Relaxed crystal structures

TaPd2Cu (Pmmn), relaxed in r2SCAN:
{"group": "Pmmn", "origin": 2, "cell": {"a": 4.542, "b": 5.441, "c": 4.709}, "sites": [["Ta", "2a", 0.25, 0.25, 0.1565], ["Pd", "4e", 0.25, 0.5017, 0.6739], ["Cu", "2b", 0.25, 0.75, 0.1716]]}

Ta4Nb3Pt (P4/mmm), relaxed in r2SCAN:
{"group": "P4/mmm", "cell": {"a": 6.498, "c": 3.323}, "sites": [["Ta", "4j", 0.249, 0.249, 0], ["Nb", "1b", 0, 0, 0.5], ["Nb", "2e", 0, 0.5, 0.5], ["Pt", "1d", 0.5, 0.5, 0.5]]}

Ta4Nb3V (P4/mmm), relaxed in r2SCAN:
{"group": "P4/mmm", "cell": {"a": 6.551, "c": 3.278}, "sites": [["Ta", "4j", 0.2538, 0.2538, 0], ["Nb", "1b", 0, 0, 0.5], ["Nb", "2e", 0, 0.5, 0.5], ["V", "1d", 0.5, 0.5, 0.5]]}
